Relaxed structures from a DFT study of these cases:
- (cyclopentadienyl)tris(dimethylamido)hafnium adsorbed on bare Co(0001)
- the reaction HfCp(NMe2)3 → C11H22HfN3* + H* (by C-H scission; HfCp(NMe2)3 = (cyclopentadienyl)tris(dimethylamido)hafnium) on bare Co(0001)
- the reaction HfCp(NMe2)3 → Hf(NMe2)3* + C5H5* (HfCp(NMe2)3 = (cyclopentadienyl)tris(dimethylamido)hafnium) on bare Co(0001)

They can include metastable forms and reference structures, such as a clean host or a free molecule. Learned potentials proposed many of the starting structures, and made any amorphous part.

A slab (C11Co64H23HfN3, net moment 114.6 μB), relaxed in r2SCAN+rVV10 with the first 32 atoms held:
102
Lattice="9.8533 0 0 -4.9267 8.5332 0 0 0 27.5" pbc="T T F"
Co 0 1.422 6
Co 2.463 1.422 6
Co 4.927 1.422 6
Co 7.39 1.422 6
Co -1.232 3.556 6
Co 1.232 3.556 6
Co 3.695 3.556 6
Co 6.158 3.556 6
Co -2.463 5.689 6
Co 0 5.689 6
Co 2.463 5.689 6
Co 4.927 5.689 6
Co -3.695 7.822 6
Co -1.232 7.822 6
Co 1.232 7.822 6
Co 3.695 7.822 6
Co 1.232 0.711 8.001
Co 3.695 0.711 8.001
Co 6.158 0.711 8.001
Co 8.622 0.711 8.001
Co 0 2.844 8.001
Co 2.463 2.844 8.001
Co 4.927 2.844 8.001
Co 7.39 2.844 8.001
Co -1.232 4.978 8.001
Co 1.232 4.978 8.001
Co 3.695 4.978 8.001
Co 6.158 4.978 8.001
Co -2.463 7.111 8.001
Co 0 7.111 8.001
Co 2.463 7.111 8.001
Co 4.927 7.111 8.001
Co 2.457 1.429 10.03
Co 4.923 1.424 10.029
Co 7.387 1.427 10.032
Co 3.685 3.558 10.029
Co 6.159 3.556 10.029
Co 4.922 5.691 10.028
Co -3.7 7.825 10.028
Co -1.232 7.821 10.03
Co 1.225 7.822 10.033
Co 3.691 7.824 10.028
Co -0.005 1.469 10.096
Co -2.43 5.67 10.09
Co 2.42 5.67 10.095
Co -1.205 3.575 10.155
Co 1.192 3.578 10.159
Co -0.004 5.657 10.154
Co 1.246 0.704 11.939
Co 3.707 0.722 11.936
Co 6.142 0.721 11.945
Co 8.599 0.703 11.943
Co 2.475 2.837 11.942
Co 4.923 2.828 11.933
Co 7.371 2.832 11.947
Co 3.707 4.97 11.938
Co 6.139 4.968 11.934
Co -2.465 7.133 11.936
Co -0.001 7.135 11.949
Co 2.458 7.135 11.941
Co 4.921 7.115 11.937
Co -0.006 2.793 12.325
Co -1.273 5.002 12.296
Co 1.269 5.01 12.319
H 1.221 0.482 14.08
H 3.888 5.125 14.062
H 5.957 5.122 14.071
H -2.723 7.187 14.102
H 8.692 0.454 14.183
H 2.711 7.183 14.192
N 0.02 2.188 14.402
N -1.812 5.3 14.357
N 1.81 5.285 14.391
H 2.13 1.929 14.537
H 3.104 3.598 14.495
H 6.768 3.603 14.479
H -1.004 7.259 14.512
H 7.778 1.895 14.634
H 1.002 7.24 14.624
C 1.201 1.389 14.715
C 3.098 4.669 14.691
C 6.765 4.674 14.684
C -1.926 6.713 14.708
C 8.722 1.376 14.791
C 1.926 6.687 14.79
Hf -0.008 4.271 14.853
H 3.406 4.847 15.732
H 6.478 4.838 15.733
H 1.183 1.029 15.755
H 8.798 1.063 15.844
H 2.22 6.776 15.847
H -2.211 6.854 15.761
C 0.097 5.531 17.139
H 0.253 6.6 17.133
H 8.159 2.73 17.199
C 0.473 3.278 17.202
C -0.929 3.49 17.17
C 1.102 4.535 17.187
H 2.164 4.709 17.239
C -1.149 4.878 17.16
H -2.111 5.361 17.176
H 0.972 2.325 17.268

A slab (C11Co64H23HfN3, net moment 114.3 μB), relaxed in r2SCAN+rVV10 with the first 32 atoms held:
102
Lattice="9.8533 0 0 -4.9267 8.5332 0 0 0 27.5" pbc="T T F"
Co 0 1.422 6
Co 2.463 1.422 6
Co 4.927 1.422 6
Co 7.39 1.422 6
Co -1.232 3.556 6
Co 1.232 3.556 6
Co 3.695 3.556 6
Co 6.158 3.556 6
Co -2.463 5.689 6
Co 0 5.689 6
Co 2.463 5.689 6
Co 4.927 5.689 6
Co -3.695 7.822 6
Co -1.232 7.822 6
Co 1.232 7.822 6
Co 3.695 7.822 6
Co 1.232 0.711 8.001
Co 3.695 0.711 8.001
Co 6.158 0.711 8.001
Co 8.622 0.711 8.001
Co 0 2.844 8.001
Co 2.463 2.844 8.001
Co 4.927 2.844 8.001
Co 7.39 2.844 8.001
Co -1.232 4.978 8.001
Co 1.232 4.978 8.001
Co 3.695 4.978 8.001
Co 6.158 4.978 8.001
Co -2.463 7.111 8.001
Co 0 7.111 8.001
Co 2.463 7.111 8.001
Co 4.927 7.111 8.001
Co 7.384 1.434 10.041
Co -0.012 5.689 10.042
Co 4.93 5.687 10.047
Co 3.69 7.822 10.05
Co 0.006 1.42 10.069
Co 4.909 1.413 10.074
Co 1.235 3.549 10.069
Co 3.677 3.549 10.065
Co -1.232 3.556 10.064
Co 6.15 3.556 10.062
Co -2.468 5.697 10.062
Co 2.46 5.691 10.05
Co -3.7 7.841 10.065
Co -1.231 7.843 10.075
Co 1.236 7.82 10.052
Co 2.467 1.419 10.154
Co 6.18 0.702 11.964
Co 8.587 0.699 11.957
Co -0.015 2.849 11.986
Co 4.931 2.846 11.966
Co 7.386 2.845 11.988
Co -1.235 4.98 11.987
Co 1.223 5.007 11.957
Co 3.7 4.994 11.963
Co 6.157 4.979 11.993
Co -2.462 7.113 11.963
Co 0.019 7.098 11.964
Co 2.465 7.107 11.989
Co 4.912 7.098 11.962
Co 1.182 0.691 12.079
Co 3.754 0.683 12.144
Co 2.458 2.895 12.071
C 1.368 1.955 13.993
C 1.581 0.514 14.144
C 2.66 2.617 14.149
C 3.027 0.292 14.205
C 3.681 1.572 14.206
H 0.426 2.449 14.224
H -4.09 8.316 14.432
H 4.709 1.742 14.496
H 2.791 3.644 14.462
H -1.446 7.89 14.499
H 4.574 3.755 15.692
H 9.137 0.755 15.804
H 8.452 2.379 15.939
Hf 2.23 1.429 16.338
C -0.848 1.599 16.487
H -1.025 6.686 16.606
C 4.61 3.593 16.769
H -3.485 6.335 16.813
N 0.421 2.094 16.989
H 5.636 3.285 17.025
H -0.357 8.268 17.048
N 3.641 2.61 17.203
N -2.45 8.139 17.215
H 8.359 1.255 17.308
H 4.436 4.564 17.256
C -1.135 7.539 17.296
H -0.325 4.031 17.396
C -3.492 7.183 17.518
H 5.377 7.654 17.47
C 0.214 3.21 17.892
H 1.167 3.603 18.249
H -0.926 7.165 18.31
H -3.374 6.763 18.529
C 3.737 2.403 18.642
H -0.382 2.91 18.767
H 4.739 2.053 18.932
H 3.014 1.653 18.981
H 3.538 3.333 19.194

A slab (C11Co64H23HfN3, net moment 114.3 μB), relaxed in r2SCAN+rVV10 with the first 32 atoms held:
102
Lattice="9.8533 0 0 -4.9267 8.5332 0 0 0 27.5" pbc="T T F"
Co 0 1.422 6
Co 2.463 1.422 6
Co 4.927 1.422 6
Co 7.39 1.422 6
Co -1.232 3.556 6
Co 1.232 3.556 6
Co 3.695 3.556 6
Co 6.158 3.556 6
Co -2.463 5.689 6
Co 0 5.689 6
Co 2.463 5.689 6
Co 4.927 5.689 6
Co -3.695 7.822 6
Co -1.232 7.822 6
Co 1.232 7.822 6
Co 3.695 7.822 6
Co 1.232 0.711 8.001
Co 3.695 0.711 8.001
Co 6.158 0.711 8.001
Co 8.622 0.711 8.001
Co 0 2.844 8.001
Co 2.463 2.844 8.001
Co 4.927 2.844 8.001
Co 7.39 2.844 8.001
Co -1.232 4.978 8.001
Co 1.232 4.978 8.001
Co 3.695 4.978 8.001
Co 6.158 4.978 8.001
Co -2.463 7.111 8.001
Co 0 7.111 8.001
Co 2.463 7.111 8.001
Co 4.927 7.111 8.001
Co 3.696 3.554 10.046
Co 6.147 3.555 10.044
Co -0.003 1.419 10.087
Co 2.443 1.414 10.065
Co 4.922 1.425 10.051
Co 7.401 1.414 10.062
Co -1.233 3.557 10.057
Co 1.225 3.557 10.058
Co -2.467 5.69 10.053
Co -0.004 5.69 10.061
Co 2.458 5.691 10.053
Co 4.922 5.711 10.072
Co -3.718 7.831 10.118
Co -1.237 7.821 10.051
Co 1.229 7.821 10.051
Co 3.71 7.833 10.12
Co 3.705 0.712 11.963
Co 6.141 0.712 11.961
Co 4.922 2.842 11.995
Co -0.005 2.877 12.003
Co 2.479 2.86 11.961
Co 7.365 2.862 11.957
Co -1.233 4.976 11.985
Co 1.227 4.976 11.986
Co 3.688 4.956 11.967
Co 6.158 4.956 11.965
Co -2.447 7.088 11.978
Co -0.003 7.107 11.982
Co 2.442 7.089 11.98
Co 1.255 0.735 12.067
Co 8.588 0.742 12.067
Co 4.925 7.048 12.14
C -0.027 1.248 13.968
C 1.164 0.411 14.123
C 8.649 0.387 14.104
H -0.033 2.31 14.209
C 4.203 7.537 14.161
C -4.207 7.551 14.167
H 7.669 0.701 14.442
H 2.141 0.764 14.422
H 3.582 6.699 14.445
H -3.573 6.726 14.469
H 7.895 2.488 15.911
H -0.811 3.835 15.917
Hf -0.023 0.196 16.342
H -1.395 7.748 16.341
H 2.943 0.886 16.425
H 2.259 6.108 16.431
C -1.217 3.01 16.524
H 4.008 5.845 16.563
N -0.176 2.111 16.989
C 3.149 6.322 17.045
C -1.961 8.465 16.958
H 1.28 3.628 17.235
N 3.359 7.746 17.217
N -3.299 7.991 17.263
H 1.301 8.233 17.303
H -1.756 3.46 17.371
H -2.717 5.984 17.611
C 0.792 2.821 17.803
H 3.539 0.096 17.882
C 2.228 8.362 17.882
H 7.326 0.897 18.022
H 3.003 5.824 18.016
C -3.247 6.813 18.106
H 1.562 2.14 18.169
H 5.601 6.476 18.361
H 0.309 3.284 18.676
H 2.059 7.915 18.872
H -2.714 7.023 19.044

A slab (C11Co64H23HfN3, net moment 114.6 μB), relaxed in r2SCAN+rVV10 with the first 32 atoms held:
102
Lattice="9.8533 0 0 -4.9267 8.5332 0 0 0 27.5" pbc="T T F"
Co 0 1.422 6
Co 2.463 1.422 6
Co 4.927 1.422 6
Co 7.39 1.422 6
Co -1.232 3.556 6
Co 1.232 3.556 6
Co 3.695 3.556 6
Co 6.158 3.556 6
Co -2.463 5.689 6
Co 0 5.689 6
Co 2.463 5.689 6
Co 4.927 5.689 6
Co -3.695 7.822 6
Co -1.232 7.822 6
Co 1.232 7.822 6
Co 3.695 7.822 6
Co 1.232 0.711 8.001
Co 3.695 0.711 8.001
Co 6.158 0.711 8.001
Co 8.622 0.711 8.001
Co 0 2.844 8.001
Co 2.463 2.844 8.001
Co 4.927 2.844 8.001
Co 7.39 2.844 8.001
Co -1.232 4.978 8.001
Co 1.232 4.978 8.001
Co 3.695 4.978 8.001
Co 6.158 4.978 8.001
Co -2.463 7.111 8.001
Co 0 7.111 8.001
Co 2.463 7.111 8.001
Co 4.927 7.111 8.001
Co 0.023 1.407 10.048
Co 4.915 1.42 10.029
Co 1.234 3.563 10.014
Co 3.703 3.565 10.048
Co -2.469 5.709 10.03
Co -0.011 5.693 10.021
Co -1.229 7.825 10.037
Co 2.428 1.402 10.101
Co 7.383 1.461 10.055
Co -1.26 3.545 10.072
Co 6.191 3.541 10.099
Co 2.466 5.709 10.101
Co 4.925 5.684 10.06
Co 1.258 7.812 10.073
Co 3.677 7.79 10.066
Co -3.718 7.85 10.107
Co 6.167 0.693 11.95
Co 8.606 0.678 11.913
Co 2.47 2.848 11.942
Co -0.012 2.857 11.925
Co 1.176 4.963 11.912
Co 6.173 4.98 11.945
Co 3.707 0.703 11.951
Co 4.946 2.843 11.959
Co -1.241 4.988 11.951
Co 3.684 4.988 12.021
Co -2.472 7.125 11.958
Co -0.009 7.114 11.953
Co 4.937 7.118 12.027
Co 2.464 7.15 12.235
Co 1.16 0.776 12.304
Co 7.474 2.781 12.304
H 3.088 4.791 13.788
C 3.275 5.856 14.061
H 2.776 2.601 14.162
H 5.339 3.166 14.167
N 1.259 1.134 14.405
N 7.414 2.735 14.396
H 1.145 3.253 14.444
H 1.168 6.544 14.387
H 3.192 0.276 14.494
Hf 8.925 1.122 14.535
H 5.713 1.471 14.545
H -2.564 4.853 14.519
C 2.229 6.736 14.48
H -3.061 7.648 14.58
C 1.83 2.446 14.721
H -0.954 4.199 14.749
H 5.416 5.741 14.686
C 6.01 2.503 14.752
C 4.467 6.249 14.755
C 2.184 0.105 14.903
C -2.009 4.016 14.967
C 2.793 7.678 15.398
C 4.165 7.312 15.593
H 2.074 2.553 15.786
H 5.805 2.735 15.806
H 2.27 0.108 15.999
H -2.15 4.033 16.055
H 2.196 8.251 16.098
H 4.841 7.749 16.315
N -0.77 1.619 16.574
H 6.996 1.865 16.833
H 1.281 1.293 16.964
C 7.911 1.79 17.412
C 0.345 1.454 17.481
H 7.986 2.689 18.042
H 7.793 0.935 18.1
H 0.467 2.34 18.124
H 0.188 0.598 18.161

A slab (C11Co64H23HfN3, net moment 114.6 μB), relaxed in r2SCAN+rVV10 with the first 32 atoms held:
102
Lattice="9.8533 0 0 -4.9267 8.5332 0 0 0 27.5" pbc="T T F"
Co 0 1.422 6
Co 2.463 1.422 6
Co 4.927 1.422 6
Co 7.39 1.422 6
Co -1.232 3.556 6
Co 1.232 3.556 6
Co 3.695 3.556 6
Co 6.158 3.556 6
Co -2.463 5.689 6
Co 0 5.689 6
Co 2.463 5.689 6
Co 4.927 5.689 6
Co -3.695 7.822 6
Co -1.232 7.822 6
Co 1.232 7.822 6
Co 3.695 7.822 6
Co 1.232 0.711 8.001
Co 3.695 0.711 8.001
Co 6.158 0.711 8.001
Co 8.622 0.711 8.001
Co 0 2.844 8.001
Co 2.463 2.844 8.001
Co 4.927 2.844 8.001
Co 7.39 2.844 8.001
Co -1.232 4.978 8.001
Co 1.232 4.978 8.001
Co 3.695 4.978 8.001
Co 6.158 4.978 8.001
Co -2.463 7.111 8.001
Co 0 7.111 8.001
Co 2.463 7.111 8.001
Co 4.927 7.111 8.001
Co 0.006 1.42 10.028
Co 7.377 1.42 10.031
Co -1.238 3.568 10.031
Co 1.221 3.556 10.027
Co 3.69 3.562 10.034
Co 6.16 3.554 10.029
Co 2.46 5.691 10.033
Co 4.919 5.689 10.035
Co 3.691 7.831 10.026
Co 2.494 1.407 10.087
Co 4.89 1.409 10.087
Co -2.469 5.729 10.089
Co -0.007 5.729 10.085
Co -3.669 7.803 10.086
Co 1.191 7.809 10.086
Co -1.24 7.827 10.28
Co 1.241 0.702 11.935
Co 6.143 0.719 11.942
Co 8.621 0.733 11.941
Co -0.021 2.839 11.942
Co 2.445 2.867 11.935
Co 4.933 2.869 11.942
Co -1.237 4.987 11.941
Co 1.238 4.962 11.936
Co 3.692 4.979 11.941
Co 6.143 4.955 11.938
Co 2.482 7.12 11.93
Co 4.899 7.111 11.94
Co 7.397 2.837 11.951
Co 3.698 0.78 12.334
Co -2.521 7.072 12.331
Co 0.048 7.084 12.302
H 2.381 3.033 14.076
H 1.551 4.965 14.109
H 4.741 6.863 14.08
H 2.655 7.063 14.089
H 4.75 3.137 14.214
H 5.992 4.85 14.187
N 3.631 1.362 14.416
N -3.031 6.781 14.41
N 0.574 6.816 14.372
H 6.724 0.017 14.505
H 1.512 1.559 14.522
H -0.168 4.827 14.505
H -4.387 8.421 14.511
H -2.16 4.852 14.645
H 5.715 1.725 14.655
C 2.422 2.127 14.712
C 0.733 5.404 14.713
C 5.512 7.352 14.71
C 1.833 7.478 14.704
C 4.753 2.21 14.815
C 6.748 5.373 14.799
Hf -1.235 7.82 14.889
H 2.415 2.489 15.751
H 1.016 5.264 15.768
H 5.212 7.161 15.751
H 2.121 7.317 15.754
H 4.664 2.509 15.871
H 6.44 5.269 15.852
C 4.637 0.067 17.182
C 3.241 0.309 17.222
H 5.418 0.812 17.194
H -1.537 5.516 17.181
C -1.36 6.581 17.176
H 0.851 6.703 17.194
C -0.1 7.207 17.182
C -2.343 7.599 17.219
H 2.764 1.273 17.284
H -3.409 7.45 17.274

A slab (C11Co64H23HfN3, net moment 114.8 μB), relaxed in r2SCAN+rVV10 with the first 32 atoms held:
102
Lattice="9.8533 0 0 -4.9267 8.5332 0 0 0 27.5" pbc="T T F"
Co 0 1.422 6
Co 2.463 1.422 6
Co 4.927 1.422 6
Co 7.39 1.422 6
Co -1.232 3.556 6
Co 1.232 3.556 6
Co 3.695 3.556 6
Co 6.158 3.556 6
Co -2.463 5.689 6
Co 0 5.689 6
Co 2.463 5.689 6
Co 4.927 5.689 6
Co -3.695 7.822 6
Co -1.232 7.822 6
Co 1.232 7.822 6
Co 3.695 7.822 6
Co 1.232 0.711 8.001
Co 3.695 0.711 8.001
Co 6.158 0.711 8.001
Co 8.622 0.711 8.001
Co 0 2.844 8.001
Co 2.463 2.844 8.001
Co 4.927 2.844 8.001
Co 7.39 2.844 8.001
Co -1.232 4.978 8.001
Co 1.232 4.978 8.001
Co 3.695 4.978 8.001
Co 6.158 4.978 8.001
Co -2.463 7.111 8.001
Co 0 7.111 8.001
Co 2.463 7.111 8.001
Co 4.927 7.111 8.001
Co 3.695 3.556 10.042
Co 6.153 3.56 10.047
Co 0.003 1.42 10.073
Co 2.444 1.413 10.062
Co 4.922 1.423 10.052
Co 7.385 1.422 10.051
Co -1.241 3.562 10.055
Co 1.224 3.565 10.058
Co -2.464 5.705 10.075
Co -0.006 5.692 10.057
Co 2.451 5.69 10.062
Co 4.923 5.709 10.065
Co -3.692 7.82 10.125
Co -1.243 7.816 10.077
Co 1.221 7.825 10.063
Co 3.699 7.817 10.077
Co 3.717 0.719 11.948
Co 2.464 2.858 11.949
Co 6.165 4.957 11.945
Co 6.149 0.705 11.985
Co 8.589 0.729 11.971
Co -0.009 2.844 11.973
Co 7.39 2.849 11.969
Co 4.919 2.851 11.978
Co -1.239 4.977 12.012
Co 1.231 4.975 12.016
Co 3.683 4.974 11.958
Co -0.003 7.114 12.018
Co 2.464 7.116 11.981
Co 1.216 0.743 12.069
Co -2.452 7.115 12.12
Co 4.902 7.099 12.079
H -0.009 5.67 13.023
C -3.504 7.723 13.696
H 2.176 1.274 14.213
C 1.418 0.509 14.342
H 5.097 5.938 14.318
H -2.435 4.925 14.387
C 5.294 7 14.4
H 5.247 0.88 14.629
H 1.133 7.085 14.802
C 0.419 0.546 15.351
H 6.449 3.808 15.363
C -2.506 4.449 15.373
C 4.708 7.835 15.386
H -1.631 3.784 15.458
C 4.765 0.689 15.607
H 3.934 1.395 15.709
H 0.186 5.907 15.734
C 0.52 6.945 15.71
N -0.607 7.851 15.728
H 0.218 1.387 16.001
Hf -2.579 7.423 16.011
H 3.912 7.539 16.056
H 5.505 0.941 16.384
N -2.539 5.436 16.43
H 1.181 7.12 16.576
C -2.604 4.803 17.731
H 6.357 4.165 17.824
H -1.728 4.158 17.9
N -2.806 8.213 17.879
H 4.942 8.265 18
H -0.731 8.299 18.226
H -2.634 5.553 18.522
C -4.032 8.504 18.595
C -1.669 8.519 18.734
H 0.836 1.032 18.881
H 3.261 1.045 19.031
H -4.094 7.919 19.525
H -1.703 7.927 19.661

A slab (C11Co64H23HfN3, net moment 114.1 μB), relaxed in r2SCAN+rVV10 with the first 32 atoms held:
102
Lattice="9.8533 0 0 -4.9267 8.5332 0 0 0 27.5" pbc="T T F"
Co 0 1.422 6
Co 2.463 1.422 6
Co 4.927 1.422 6
Co 7.39 1.422 6
Co -1.232 3.555 6
Co 1.232 3.555 6
Co 3.695 3.555 6
Co 6.158 3.555 6
Co -2.463 5.689 6
Co 0 5.689 6
Co 2.463 5.689 6
Co 4.927 5.689 6
Co -3.695 7.822 6
Co -1.232 7.822 6
Co 1.232 7.822 6
Co 3.695 7.822 6
Co 1.232 0.711 8.001
Co 3.695 0.711 8.001
Co 6.158 0.711 8.001
Co 8.622 0.711 8.001
Co 0 2.844 8.001
Co 2.463 2.844 8.001
Co 4.927 2.844 8.001
Co 7.39 2.844 8.001
Co -1.232 4.978 8.001
Co 1.232 4.978 8.001
Co 3.695 4.978 8.001
Co 6.158 4.978 8.001
Co -2.463 7.111 8.001
Co 0 7.111 8.001
Co 2.463 7.111 8.001
Co 4.927 7.111 8.001
Co 2.455 1.419 10.039
Co 4.927 1.418 10.048
Co 3.698 3.554 10.043
Co 6.162 3.559 10.049
Co 4.922 5.697 10.041
Co -0.003 1.432 10.068
Co 7.394 1.422 10.053
Co -1.228 3.571 10.073
Co 1.225 3.57 10.072
Co -2.454 5.692 10.069
Co 0.004 5.686 10.135
Co 2.448 5.685 10.077
Co -3.692 7.818 10.063
Co -1.229 7.812 10.067
Co 1.223 7.811 10.073
Co 3.682 7.822 10.069
Co 1.222 0.704 11.997
Co 3.684 0.732 11.953
Co 6.169 0.723 11.965
Co 8.632 0.71 12.009
Co 0.004 2.842 12.007
Co 2.482 2.82 11.951
Co 4.933 2.842 11.971
Co 7.383 2.838 11.966
Co 3.726 4.972 11.956
Co 6.131 4.985 11.955
Co -2.482 7.122 12.016
Co 2.468 7.105 12.014
Co 4.922 7.125 12.005
Co 1.296 4.937 12.1
Co -1.266 4.969 12.082
Co -0.008 7.149 12.076
C -0.944 6.243 13.992
C 0.634 4.523 14.138
C -0.795 4.803 14.082
C 1.343 5.76 14.125
C 0.374 6.846 14.072
H -1.84 6.773 14.309
H 2.347 1.79 14.513
H 1.04 3.589 14.504
H -1.54 4.16 14.533
H 2.366 5.897 14.455
H 0.543 7.807 14.541
H 7.199 0.564 14.6
H 5.818 5.458 14.593
Hf -4.77 8.327 14.628
H 3.778 0.885 14.967
H 7.164 2.268 15.02
H 4.331 4.628 15.034
C 2.772 1.175 15.315
C 7.501 1.281 15.375
C 5.054 5.387 15.378
N 1.935 0.025 15.588
N 8.932 1.224 15.585
N 4.429 6.674 15.616
H 2.898 1.805 16.21
H 6.946 1.05 16.299
H 5.535 5.001 16.29
H -0.775 3.14 16.474
H -1.448 7.469 16.54
C -0.507 2.091 16.667
H 2.775 5.851 16.655
C -2.48 7.807 16.717
H 0.572 2.037 16.811
C 3.553 6.621 16.77
H -3.099 6.931 16.91
H 3.062 7.581 16.925
H -0.992 1.803 17.613
H -2.467 8.425 17.627
H 4.117 6.373 17.682

A slab (C11Co64H23HfN3, net moment 114.1 μB), relaxed in r2SCAN+rVV10 with the first 32 atoms held:
102
Lattice="9.8533 0 0 -4.9267 8.5332 0 0 0 27.5" pbc="T T F"
Co 0 1.422 6
Co 2.463 1.422 6
Co 4.927 1.422 6
Co 7.39 1.422 6
Co -1.232 3.556 6
Co 1.232 3.556 6
Co 3.695 3.556 6
Co 6.158 3.556 6
Co -2.463 5.689 6
Co 0 5.689 6
Co 2.463 5.689 6
Co 4.927 5.689 6
Co -3.695 7.822 6
Co -1.232 7.822 6
Co 1.232 7.822 6
Co 3.695 7.822 6
Co 1.232 0.711 8.001
Co 3.695 0.711 8.001
Co 6.158 0.711 8.001
Co 8.622 0.711 8.001
Co 0 2.844 8.001
Co 2.463 2.844 8.001
Co 4.927 2.844 8.001
Co 7.39 2.844 8.001
Co -1.232 4.978 8.001
Co 1.232 4.978 8.001
Co 3.695 4.978 8.001
Co 6.158 4.978 8.001
Co -2.463 7.111 8.001
Co 0 7.111 8.001
Co 2.463 7.111 8.001
Co 4.927 7.111 8.001
Co -0.005 1.427 10.039
Co 2.463 1.424 10.038
Co -3.701 7.815 10.042
Co 4.923 1.42 10.065
Co 7.38 1.421 10.058
Co -1.231 3.557 10.064
Co 1.226 3.571 10.077
Co 3.692 3.562 10.056
Co 6.156 3.555 10.057
Co -2.462 5.683 10.054
Co 0.013 5.699 10.107
Co 2.445 5.699 10.108
Co 4.922 5.689 10.06
Co -1.223 7.816 10.072
Co 1.23 7.814 10.077
Co 3.681 7.813 10.074
Co 1.229 0.706 11.969
Co 3.654 0.722 11.986
Co 6.152 0.728 12.005
Co 8.645 0.728 11.965
Co 0.012 2.812 11.998
Co 2.458 2.82 11.971
Co 4.924 2.845 11.972
Co 7.388 2.844 11.975
Co -1.233 4.956 11.994
Co 3.698 4.963 11.991
Co 6.157 4.975 11.972
Co -2.482 7.116 11.97
Co 4.938 7.13 11.991
Co 1.236 4.933 12.102
Co -0.034 7.135 12.066
Co 2.485 7.137 12.074
C 1.214 7.704 13.984
C 0.499 5.485 14.092
C 1.937 5.492 14.105
C 0.039 6.862 14.08
C 2.392 6.871 14.093
H 6.129 0.227 14.255
H -0.101 4.652 14.438
H -3.003 6.276 14.429
H 3.458 2.811 14.459
H 2.54 4.677 14.482
H -0.891 7.199 14.516
H 3.338 7.2 14.507
Hf 1.27 0.73 14.589
H 8.243 1.324 14.575
H 8.098 3.018 15.019
H 4.889 2.025 15.097
H 5.415 5.499 15.08
C 3.833 2.244 15.319
C 6.183 6.259 15.3
C 8.514 2.052 15.351
N 3.057 1.039 15.525
N 0.098 2.101 15.534
N -4.255 7.562 15.548
H 3.813 2.898 16.207
H -3.093 5.905 16.17
H 7.998 1.767 16.282
H 4.628 0.02 16.509
H 0.074 3.972 16.528
C 3.573 0.293 16.658
C 0.458 2.95 16.651
H 3.976 6.769 16.656
C 4.777 7.519 16.744
H 1.542 3.007 16.758
H -1.925 7.911 16.813
H 4.317 8.488 16.937
H 3.52 0.89 17.582
H 0.042 2.563 17.594
H 5.377 7.244 17.625

A slab (C11Co64H23HfN3, net moment 114.2 μB), relaxed in r2SCAN+rVV10 with the first 32 atoms held:
102
Lattice="9.8533 0 0 -4.9267 8.5332 0 0 0 27.5" pbc="T T F"
Co 0 1.422 6
Co 2.463 1.422 6
Co 4.927 1.422 6
Co 7.39 1.422 6
Co -1.232 3.556 6
Co 1.232 3.556 6
Co 3.695 3.556 6
Co 6.158 3.556 6
Co -2.463 5.689 6
Co 0 5.689 6
Co 2.463 5.689 6
Co 4.927 5.689 6
Co -3.695 7.822 6
Co -1.232 7.822 6
Co 1.232 7.822 6
Co 3.695 7.822 6
Co 1.232 0.711 8.001
Co 3.695 0.711 8.001
Co 6.158 0.711 8.001
Co 8.622 0.711 8.001
Co 0 2.844 8.001
Co 2.463 2.844 8.001
Co 4.927 2.844 8.001
Co 7.39 2.844 8.001
Co -1.232 4.978 8.001
Co 1.232 4.978 8.001
Co 3.695 4.978 8.001
Co 6.158 4.978 8.001
Co -2.463 7.111 8.001
Co 0 7.111 8.001
Co 2.463 7.111 8.001
Co 4.927 7.111 8.001
Co 7.384 1.431 10.044
Co -0.012 5.687 10.041
Co 4.928 5.686 10.05
Co 3.695 7.826 10.046
Co 0.011 1.427 10.063
Co 2.476 1.431 10.146
Co 4.913 1.416 10.079
Co -1.232 3.555 10.062
Co 1.242 3.552 10.072
Co 3.679 3.552 10.076
Co 6.144 3.553 10.067
Co -2.468 5.693 10.061
Co 2.461 5.695 10.05
Co -3.693 7.836 10.062
Co -1.233 7.843 10.073
Co 1.234 7.822 10.05
Co 1.188 0.689 12.026
Co 6.174 0.701 11.968
Co 8.593 0.709 11.95
Co 4.905 2.831 11.994
Co 7.382 2.846 11.983
Co 0.001 2.863 11.984
Co -1.235 4.977 11.986
Co 1.226 5.014 11.958
Co 3.692 4.997 11.973
Co 6.153 4.974 11.99
Co -2.451 7.102 11.97
Co 0.019 7.097 11.962
Co 2.469 7.117 11.984
Co 4.912 7.094 11.958
Co 3.734 0.67 12.141
Co 2.443 2.903 12.118
H 0.697 0.282 13.759
C 2.937 0.344 14.132
C 1.658 2.331 14.071
C 3.041 2.686 14.139
C 1.554 0.862 14.24
C 3.828 1.451 14.164
H 0.857 3.007 14.359
H -1.707 7.875 14.437
H 4.847 1.407 14.529
H 3.413 3.629 14.52
H 5.647 5.571 14.776
H 3.223 6.107 14.827
H 8.127 0.873 14.893
H 7.964 2.622 14.96
C 8.003 1.719 15.59
C 5.728 6.013 15.781
C 3.375 6.509 15.841
H -3.113 6.438 15.857
N 4.713 7.034 15.998
H 2.631 7.292 15.999
H 7.023 1.593 16.074
Hf 0.587 0.326 16.246
H 5.66 5.205 16.525
N -0.768 1.775 16.559
H 3.179 5.701 16.562
H -0.84 3.86 16.855
H 2.219 2.363 16.964
H 3.769 1.594 17.295
C -0.862 2.922 17.43
N 2.074 0.354 17.596
C 2.725 1.652 17.635
H 8.055 2.913 18.005
H -0.033 2.934 18.139
H -1.143 7.751 18.088
H -2.701 6.942 18.352
C -2.184 7.901 18.411
H 2.714 2.089 18.644
H -2.158 8.205 19.467
